Relaxed structures: Pm-3m Sr3BiN(110) on P-3m1 Ba3MgNb2O9(11-20)

2 cells of Sr3BiN(110) on 1 of Ba3MgNb2O9(11-20), with [1-10] along [0001]; the film is strained by −4.0% and −4.2% in the plane and +2.2% along its normal. The learned potential PET-MAD placed the film on the substrate, for up to three pairs of terminations. DFT then relaxed up to 6 Å on each side of the interface, with the rest of the substrate held and the rest of the film rigid, and the same atoms of each slab alone.

The strained slab of Pm-3m Sr3BiN(110) alone (12 Bi, 12 N and 36 Sr atoms), relaxed in r2SCAN+rVV10:
60
Lattice="7.0718 0 0 0 9.9798 0 0 0 35.84" pbc="T T F"
Sr 2.925 4.22 7.06
Sr 2.926 9.212 7.059
Sr 0.512 1.725 8.302
Sr 0.513 6.715 8.303
N 1.022 4.221 8.443
N 1.022 9.211 8.443
Bi 4.208 1.726 8.701
Bi 4.208 6.716 8.7
Sr 6.007 4.221 10.306
Sr 6.007 9.211 10.307
Sr 2.423 4.221 10.511
Sr 2.424 9.211 10.511
Bi 0.722 1.726 12.274
Sr 4.306 1.727 12.283
N 4.321 4.222 12.26
Bi 0.722 6.716 12.274
Sr 4.304 6.717 12.282
N 4.321 9.212 12.26
Sr 2.535 4.222 14.146
Sr 6.071 4.222 14.146
Sr 2.535 9.212 14.146
Sr 6.071 9.212 14.146
Sr 0.767 1.727 16.028
Bi 4.303 1.727 16.028
N 0.767 4.222 16.028
Sr 0.767 6.717 16.028
Bi 4.303 6.717 16.028
N 0.767 9.212 16.028
Sr 2.535 4.222 17.91
Sr 6.071 4.222 17.91
Sr 2.535 9.212 17.91
Sr 6.071 9.212 17.91
Bi 0.767 1.727 19.792
Sr 4.303 1.727 19.792
N 4.303 4.222 19.792
Bi 0.767 6.717 19.792
Sr 4.303 6.717 19.792
N 4.303 9.212 19.792
Sr 2.535 4.222 21.675
Sr 6.071 4.222 21.675
Sr 2.535 9.212 21.675
Sr 6.071 9.212 21.675
Sr 0.767 1.727 23.557
Bi 4.303 1.727 23.557
N 0.767 4.222 23.557
Sr 0.767 6.717 23.557
Bi 4.303 6.717 23.557
N 0.767 9.212 23.557
Sr 5.955 4.222 25.331
Sr 5.955 9.212 25.331
Sr 2.496 4.223 25.541
Sr 2.496 9.213 25.541
Bi 0.684 1.729 27.113
Bi 0.684 6.719 27.113
N 4.526 4.221 27.413
N 4.526 9.21 27.413
Sr 4.016 1.729 27.646
Sr 4.016 6.718 27.646
Sr 6.43 4.225 28.767
Sr 6.43 9.215 28.767
